Relaxed structures from a DFT study of cyclo[C(CH2CH3)CH2CH2CHCHCH] adsorbed on Mo(110)

They can include metastable forms and reference structures, such as a clean host or a free molecule. Learned potentials proposed many of the starting structures, and made any amorphous part.

A slab (C8H12Mo64), relaxed in rev-vdW-DF2 with the first 32 atoms held:
84
Lattice="10.9074 0 0 -3.6358 10.2836 0 0 0 25" pbc="T T F"
Mo 0 0 6
Mo 2.727 0 6
Mo 5.454 0 6
Mo 8.181 0 6
Mo -0.909 2.571 6
Mo 1.818 2.571 6
Mo 4.545 2.571 6
Mo 7.272 2.571 6
Mo -1.818 5.142 6
Mo 0.909 5.142 6
Mo 3.636 5.142 6
Mo 6.363 5.142 6
Mo -2.727 7.713 6
Mo 0 7.713 6
Mo 2.727 7.713 6
Mo 5.454 7.713 6
Mo 0.909 1.285 8.226
Mo 3.636 1.285 8.226
Mo 6.363 1.285 8.226
Mo 9.089 1.285 8.226
Mo 0 3.856 8.226
Mo 2.727 3.856 8.226
Mo 5.454 3.856 8.226
Mo 8.181 3.856 8.226
Mo -0.909 6.427 8.226
Mo 1.818 6.427 8.226
Mo 4.545 6.427 8.226
Mo 7.272 6.427 8.226
Mo -1.818 8.998 8.226
Mo 0.909 8.998 8.226
Mo 3.636 8.998 8.226
Mo 6.363 8.998 8.226
Mo 0.014 0.006 10.444
Mo -2.725 7.729 10.444
Mo 5.459 7.691 10.448
Mo 1.819 2.573 10.47
Mo 4.545 2.566 10.47
Mo 7.273 2.568 10.458
Mo 9.993 2.57 10.458
Mo 0.906 5.144 10.46
Mo 3.629 5.131 10.452
Mo 6.353 5.138 10.465
Mo 9.068 5.149 10.472
Mo -0.001 7.714 10.463
Mo 2.739 7.707 10.472
Mo -0.901 10.282 10.47
Mo 1.819 10.281 10.464
Mo 4.55 10.275 10.47
Mo 0.9 1.307 12.586
Mo 3.64 1.278 12.605
Mo 6.364 1.267 12.615
Mo 9.08 1.299 12.589
Mo 0.019 3.848 12.599
Mo 5.462 3.836 12.579
Mo 8.182 3.834 12.617
Mo 2.727 3.857 12.604
Mo -0.883 6.404 12.609
Mo 1.8 6.421 12.595
Mo -1.815 8.992 12.614
Mo 0.92 8.987 12.619
Mo 3.576 9.022 12.636
Mo 6.371 8.974 12.63
Mo 4.538 6.435 12.658
Mo 7.335 6.412 12.724
H 4.521 5.792 14.485
C 4.912 8.104 14.508
C 7.403 8.078 14.58
H 4.024 8.725 14.807
C 6.167 8.846 14.751
C 7.406 6.626 14.933
H -2.568 8.624 14.857
H -1.329 6.472 14.972
H 8.582 4.06 15.104
C 4.851 6.705 15.131
H 6.16 9.773 15.33
C 8.703 6.187 15.61
C 6.172 6.259 15.758
H 6.133 5.171 15.925
H 4.026 6.682 15.863
C 8.799 4.713 15.976
H -1.096 4.456 16.317
H -2.062 6.792 16.534
H 8.088 4.438 16.768
H 6.266 6.739 16.756

A slab (C8H12Mo64), relaxed in rev-vdW-DF2 with the first 32 atoms held:
84
Lattice="10.9074 0 0 -3.6358 10.2836 0 0 0 25" pbc="T T F"
Mo 0 0 6
Mo 2.727 0 6
Mo 5.454 0 6
Mo 8.181 0 6
Mo -0.909 2.571 6
Mo 1.818 2.571 6
Mo 4.545 2.571 6
Mo 7.272 2.571 6
Mo -1.818 5.142 6
Mo 0.909 5.142 6
Mo 3.636 5.142 6
Mo 6.363 5.142 6
Mo -2.727 7.713 6
Mo 0 7.713 6
Mo 2.727 7.713 6
Mo 5.454 7.713 6
Mo 0.909 1.285 8.226
Mo 3.636 1.285 8.226
Mo 6.363 1.285 8.226
Mo 9.089 1.285 8.226
Mo 0 3.856 8.226
Mo 2.727 3.856 8.226
Mo 5.454 3.856 8.226
Mo 8.181 3.856 8.226
Mo -0.909 6.427 8.226
Mo 1.818 6.427 8.226
Mo 4.545 6.427 8.226
Mo 7.272 6.427 8.226
Mo -1.818 8.998 8.226
Mo 0.909 8.998 8.226
Mo 3.636 8.998 8.226
Mo 6.363 8.998 8.226
Mo 1.81 2.556 10.435
Mo 2.729 0.003 10.458
Mo 5.446 0.008 10.463
Mo 8.176 0.004 10.463
Mo 4.531 2.584 10.494
Mo 7.266 2.577 10.46
Mo 9.993 2.571 10.47
Mo -1.815 5.136 10.452
Mo 0.927 5.131 10.487
Mo 6.371 5.133 10.458
Mo 3.646 5.155 10.451
Mo -2.721 7.711 10.463
Mo 0.008 7.712 10.457
Mo 2.723 7.719 10.463
Mo 5.458 7.719 10.471
Mo 7.251 10.263 10.454
Mo 0.914 1.258 12.574
Mo 6.385 1.275 12.599
Mo 9.088 1.302 12.603
Mo 5.473 3.835 12.628
Mo -0.044 3.916 12.62
Mo 8.16 3.864 12.618
Mo -0.913 6.44 12.615
Mo 4.555 6.446 12.565
Mo 7.311 6.425 12.588
Mo 1.784 6.452 12.628
Mo -1.805 8.977 12.596
Mo 0.9 9.003 12.603
Mo 3.619 9.017 12.606
Mo 6.363 9.012 12.594
Mo 3.637 1.29 12.664
Mo 2.757 3.912 12.762
C 2.129 2.197 14.454
H 1.317 1.42 14.631
C 1.525 3.544 14.563
H 4.111 1.19 14.709
H 4.439 6.476 14.694
H 0.433 3.626 14.799
C 2.389 4.675 14.797
C 3.81 4.381 14.92
H 1.95 5.647 15.085
C 3.371 1.863 15.269
H 5.728 5.356 15.26
C 4.653 5.576 15.347
H 5.219 2.917 15.687
C 4.133 3.112 15.722
H 3.108 1.213 16.122
H 3.881 3.306 16.783
C 4.354 6.094 16.764
H 3.29 6.349 16.885
H 4.945 7 16.965
H 4.617 5.342 17.522

A slab (C8H12Mo64), relaxed in rev-vdW-DF2 with the first 32 atoms held:
84
Lattice="10.9074 0 0 -3.6358 10.2836 0 0 0 25" pbc="T T F"
Mo 0 0 6
Mo 2.727 0 6
Mo 5.454 0 6
Mo 8.181 0 6
Mo -0.909 2.571 6
Mo 1.818 2.571 6
Mo 4.545 2.571 6
Mo 7.272 2.571 6
Mo -1.818 5.142 6
Mo 0.909 5.142 6
Mo 3.636 5.142 6
Mo 6.363 5.142 6
Mo -2.727 7.713 6
Mo 0 7.713 6
Mo 2.727 7.713 6
Mo 5.454 7.713 6
Mo 0.909 1.285 8.226
Mo 3.636 1.285 8.226
Mo 6.363 1.285 8.226
Mo 9.089 1.285 8.226
Mo 0 3.856 8.226
Mo 2.727 3.856 8.226
Mo 5.454 3.856 8.226
Mo 8.181 3.856 8.226
Mo -0.909 6.427 8.226
Mo 1.818 6.427 8.226
Mo 4.545 6.427 8.226
Mo 7.272 6.427 8.226
Mo -1.818 8.998 8.226
Mo 0.909 8.998 8.226
Mo 3.636 8.998 8.226
Mo 6.363 8.998 8.226
Mo -0.001 0.022 10.441
Mo -0.905 2.574 10.464
Mo 1.823 2.568 10.476
Mo 4.546 2.572 10.458
Mo 7.28 2.562 10.465
Mo -1.817 5.145 10.46
Mo 0.908 5.136 10.472
Mo 3.641 5.137 10.47
Mo 6.361 5.142 10.458
Mo -0.001 7.712 10.453
Mo 2.722 7.704 10.453
Mo 5.433 7.709 10.451
Mo 8.165 7.725 10.47
Mo -0.903 10.283 10.454
Mo 1.829 10.273 10.47
Mo 4.563 10.282 10.463
Mo 0.936 1.263 12.601
Mo 3.637 1.299 12.601
Mo 6.327 1.298 12.578
Mo 0 3.864 12.597
Mo 2.739 3.857 12.616
Mo 5.458 3.857 12.609
Mo 8.182 3.878 12.585
Mo -0.903 6.41 12.611
Mo 1.81 6.418 12.577
Mo 4.589 6.432 12.623
Mo 7.316 6.403 12.591
Mo -1.776 8.969 12.579
Mo 0.884 9.005 12.617
Mo 9.102 1.249 12.683
Mo 3.617 9.011 12.693
Mo 6.362 8.991 12.705
H 8.287 1.732 14.371
C 4.902 8.356 14.613
C 9.949 0.148 14.671
C 6.233 8.962 14.829
H 4.869 7.275 14.884
H 0.737 9.021 14.899
C 3.67 9.12 14.937
H 0.01 0.551 15.012
C 8.768 0.965 15.139
H 2.563 7.284 15.226
H 6.971 8.44 15.443
C 7.594 0.145 15.67
H 6.692 0.781 15.696
C 2.65 8.277 15.707
H 9.105 1.705 15.884
C 1.263 8.88 15.873
H 1.281 9.869 16.352
H 0.612 8.218 16.462
H 3.063 8.089 16.723
H 4.193 10.175 16.727

A slab (C8H12Mo64), relaxed in rev-vdW-DF2 with the first 32 atoms held:
84
Lattice="10.9074 0 0 -3.6358 10.2836 0 0 0 25" pbc="T T F"
Mo 0 0 6
Mo 2.727 0 6
Mo 5.454 0 6
Mo 8.181 0 6
Mo -0.909 2.571 6
Mo 1.818 2.571 6
Mo 4.545 2.571 6
Mo 7.272 2.571 6
Mo -1.818 5.142 6
Mo 0.909 5.142 6
Mo 3.636 5.142 6
Mo 6.363 5.142 6
Mo -2.727 7.713 6
Mo 0 7.713 6
Mo 2.727 7.713 6
Mo 5.454 7.713 6
Mo 0.909 1.285 8.226
Mo 3.636 1.285 8.226
Mo 6.363 1.285 8.226
Mo 9.089 1.285 8.226
Mo 0 3.856 8.226
Mo 2.727 3.856 8.226
Mo 5.454 3.856 8.226
Mo 8.181 3.856 8.226
Mo -0.909 6.427 8.226
Mo 1.818 6.427 8.226
Mo 4.545 6.427 8.226
Mo 7.272 6.427 8.226
Mo -1.818 8.998 8.226
Mo 0.909 8.998 8.226
Mo 3.636 8.998 8.226
Mo 6.363 8.998 8.226
Mo 1.829 2.589 10.443
Mo 8.172 7.713 10.45
Mo 7.273 10.275 10.447
Mo 2.708 0.012 10.483
Mo 5.454 0.002 10.458
Mo -0.894 2.559 10.474
Mo 4.545 2.566 10.466
Mo 7.273 2.568 10.452
Mo -1.814 5.135 10.454
Mo 0.912 5.142 10.46
Mo 3.639 5.145 10.473
Mo 6.369 5.142 10.474
Mo -0.011 7.723 10.463
Mo 2.727 7.715 10.463
Mo 5.447 7.696 10.45
Mo 4.552 10.276 10.47
Mo 3.647 1.283 12.604
Mo 6.353 1.284 12.606
Mo 9.055 1.35 12.62
Mo 2.738 3.849 12.599
Mo 8.183 3.847 12.609
Mo -0.008 3.872 12.603
Mo 5.473 3.854 12.601
Mo -0.893 6.41 12.58
Mo 1.816 6.431 12.604
Mo 4.527 6.437 12.595
Mo 7.276 6.412 12.597
Mo 0.942 8.995 12.586
Mo 3.626 9.003 12.601
Mo 6.394 8.995 12.648
Mo 0.916 1.294 12.699
Mo -1.806 8.973 12.7
H -1.068 9.077 14.496
C 10.343 0.667 14.559
C 7.562 8.62 14.707
H 9.46 1.331 14.784
C 6.428 9.527 14.783
C 0.745 1.239 14.93
H 0.019 3.294 14.926
H 2.657 3.312 14.96
H 7.353 7.594 15.048
C -2.003 9.134 15.204
H 5.526 9.24 15.331
C 0.663 2.631 15.559
C 1.595 0.277 15.752
H 2.628 0.651 15.84
C 1.986 3.325 15.85
H -1.625 8.433 15.968
H 1.833 4.374 16.139
H 0.094 2.553 16.513
H 2.548 2.824 16.653
H 1.18 0.234 16.784

A slab (C8H12Mo64), relaxed in rev-vdW-DF2 with the first 32 atoms held:
84
Lattice="10.9074 0 0 -3.6358 10.2836 0 0 0 25" pbc="T T F"
Mo 0 0 6
Mo 2.727 0 6
Mo 5.454 0 6
Mo 8.181 0 6
Mo -0.909 2.571 6
Mo 1.818 2.571 6
Mo 4.545 2.571 6
Mo 7.272 2.571 6
Mo -1.818 5.142 6
Mo 0.909 5.142 6
Mo 3.636 5.142 6
Mo 6.363 5.142 6
Mo -2.727 7.713 6
Mo 0 7.713 6
Mo 2.727 7.713 6
Mo 5.454 7.713 6
Mo 0.909 1.285 8.226
Mo 3.636 1.285 8.226
Mo 6.363 1.285 8.226
Mo 9.089 1.285 8.226
Mo 0 3.856 8.226
Mo 2.727 3.856 8.226
Mo 5.454 3.856 8.226
Mo 8.181 3.856 8.226
Mo -0.909 6.427 8.226
Mo 1.818 6.427 8.226
Mo 4.545 6.427 8.226
Mo 7.272 6.427 8.226
Mo -1.818 8.998 8.226
Mo 0.909 8.998 8.226
Mo 3.636 8.998 8.226
Mo 6.363 8.998 8.226
Mo 5.476 0.006 10.447
Mo -0.002 7.696 10.442
Mo 2.714 7.704 10.448
Mo 8.18 0.014 10.461
Mo -0.903 2.571 10.471
Mo 1.823 2.572 10.465
Mo 4.554 2.561 10.474
Mo 7.278 2.582 10.453
Mo 0.911 5.133 10.467
Mo 3.634 5.141 10.466
Mo 6.358 5.145 10.461
Mo 9.087 5.14 10.471
Mo -2.728 7.717 10.457
Mo 5.44 7.729 10.469
Mo -3.633 10.282 10.459
Mo -0.9 10.283 10.468
Mo 0.928 1.289 12.617
Mo 3.599 1.331 12.641
Mo 9.11 1.28 12.58
Mo 2.74 3.85 12.619
Mo 0.008 3.852 12.605
Mo 5.456 3.87 12.598
Mo 8.177 3.855 12.603
Mo -0.935 6.426 12.584
Mo 1.82 6.426 12.615
Mo 4.585 6.41 12.624
Mo 7.284 6.423 12.605
Mo -1.836 9.002 12.594
Mo 0.923 8.996 12.618
Mo 6.39 9.008 12.604
Mo 6.351 1.281 12.665
Mo 3.668 8.937 12.707
C 4.924 0.348 14.523
H 7.006 1.43 14.481
C 2.096 8.274 14.555
C 0.979 9.203 14.742
H 4.06 0.992 14.836
H 4.334 6.719 14.84
H 1.866 7.205 14.809
C 3.471 8.722 14.907
C 6.241 0.839 15.136
H 0.096 8.909 15.316
C 4.346 7.627 15.507
H 5.397 7.962 15.533
C 3.441 9.997 15.75
H 8.106 0.073 15.923
H 6.016 1.628 15.873
H 3.005 9.761 16.742
H 2.876 6.776 16.896
C 3.921 7.123 16.893
H 4.555 6.279 17.203
H 4.02 7.914 17.651
